Relaxed surfaces of Y2Fe2Ga2C (C2/m)

Miller indices refer to the conventional cell with roughly a = 10.6 Å, b = 3.8 Å, c = 7.0 Å, beta = 126.5°. A slab's termination, or an adsorbate's site, needn't be the most stable one. Unless it was free, the lattice is the bulk crystal's, which may come from another functional.

A (001) slab (3 C, 6 Fe, 6 Ga and 6 Y atoms), relaxed in PBEsol:
21
Lattice="3.9071 0 0 -1.9536 5.3229 0 0 0 29.1494" pbc="T T F"
Ga 1.954 2.21 7.678
Y 0 4.583 7.838
Fe 0 1.669 8.763
C 1.954 5.311 9.209
Fe 1.954 3.616 9.655
Y 1.954 0.631 10.774
Ga 0 2.949 10.776
Ga 0 1.381 13.017
Y 1.954 3.708 13.041
Fe 1.954 0.688 14.098
C 0 4.323 14.575
Fe 0 2.635 15.051
Ga 1.954 1.942 16.132
Y 1.954 4.938 16.108
Ga 1.954 0.374 18.373
Y 0 2.692 18.375
Fe 1.954 5.03 19.495
C 1.954 3.335 19.94
Fe 1.954 1.654 20.387
Y 0 4.063 21.311
Ga 0 1.113 21.472

A (111) slab (4 C, 8 Fe, 8 Ga and 8 Y atoms), relaxed in PBEsol:
28
Lattice="5.6701 0 0 2.7122 7.4388 0 0 0 24.7156" pbc="T T F"
Ga 5.672 7.149 7.895
Y 2.99 2.809 8.072
Fe 6.9 5.187 8.168
C 2.964 5.163 8.513
Ga 5.814 3.174 8.658
Y 0.137 0.155 8.847
Fe 4.631 5.193 9.073
Fe 3.035 0.103 10.219
Ga 1.715 2.01 10.668
Y 7.404 5.074 10.737
C 4.593 0.182 11.048
Ga 4.557 5.817 11.349
Y 4.508 2.705 11.46
Fe 0.509 0.27 11.787
Fe 1.654 2.653 12.929
Y 3.324 0.218 13.256
Ga 5.988 4.545 13.367
C 3.24 2.742 13.668
Ga 0.447 0.913 14.048
Y 3.141 5.288 13.979
Fe 4.798 2.821 14.497
Fe 5.913 5.169 15.642
Y 2.026 2.769 15.868
Ga 4.731 7.188 16.058
C 1.91 5.199 16.202
Fe 3.645 5.175 16.547
Y 4.843 0.114 16.643
Ga 4.873 3.213 16.821

A (510) slab (7 C, 14 Fe, 14 Ga and 14 Y atoms), relaxed in PBEsol:
49
Lattice="6.8867 0 0 -3.3414 10.6103 0 0 0 25.0985" pbc="T T F"
Ga 3.402 6.687 7.389
Y -1.503 8.943 7.772
Ga 0.161 4.244 8.06
C 3.116 0.244 8.238
Fe 2.544 4.555 8.169
Y 4.794 2.177 8.411
Fe 1.304 6.292 8.41
Ga 3.067 10.242 9.121
Y 1.637 1.833 9.23
Fe 2.636 7.91 9.427
C 3.313 3.77 9.527
Fe 0.697 10.155 9.464
Y 4.95 5.731 9.771
Ga 0.236 7.89 9.824
Ga -0.505 3.258 10.735
Y 1.746 5.334 10.801
C 3.368 7.353 10.94
Fe 4.025 3.142 11.007
Fe 6.001 0.955 11.051
Ga 3.614 0.873 11.345
Y -1.947 9.371 11.345
Ga -0.497 6.857 12.201
Y 1.784 8.981 12.19
C 6.683 0.361 12.549
Fe 4.025 6.758 12.459
Fe -0.887 4.574 12.639
Y 1.354 2.351 12.909
Ga 3.634 4.474 12.897
Y 5.084 1.961 13.754
Ga -0.476 10.458 13.754
Fe -2.863 10.377 14.047
Fe -0.887 8.19 14.091
C -0.23 3.979 14.159
Y 1.392 5.998 14.298
Ga 3.642 8.074 14.364
Ga 2.901 3.442 15.274
Y 5.074 5.6 15.327
Fe 2.441 1.177 15.634
C -0.176 7.562 15.572
Fe 0.501 3.422 15.672
Y 1.5 9.499 15.868
Ga 0.071 1.089 15.977
Fe 1.834 5.04 16.689
Y -1.656 9.155 16.687
C 3.363 0.478 16.861
Fe 0.593 6.777 16.93
Ga 2.977 7.088 17.038
Y 4.64 2.388 17.327
Ga -0.264 4.645 17.709
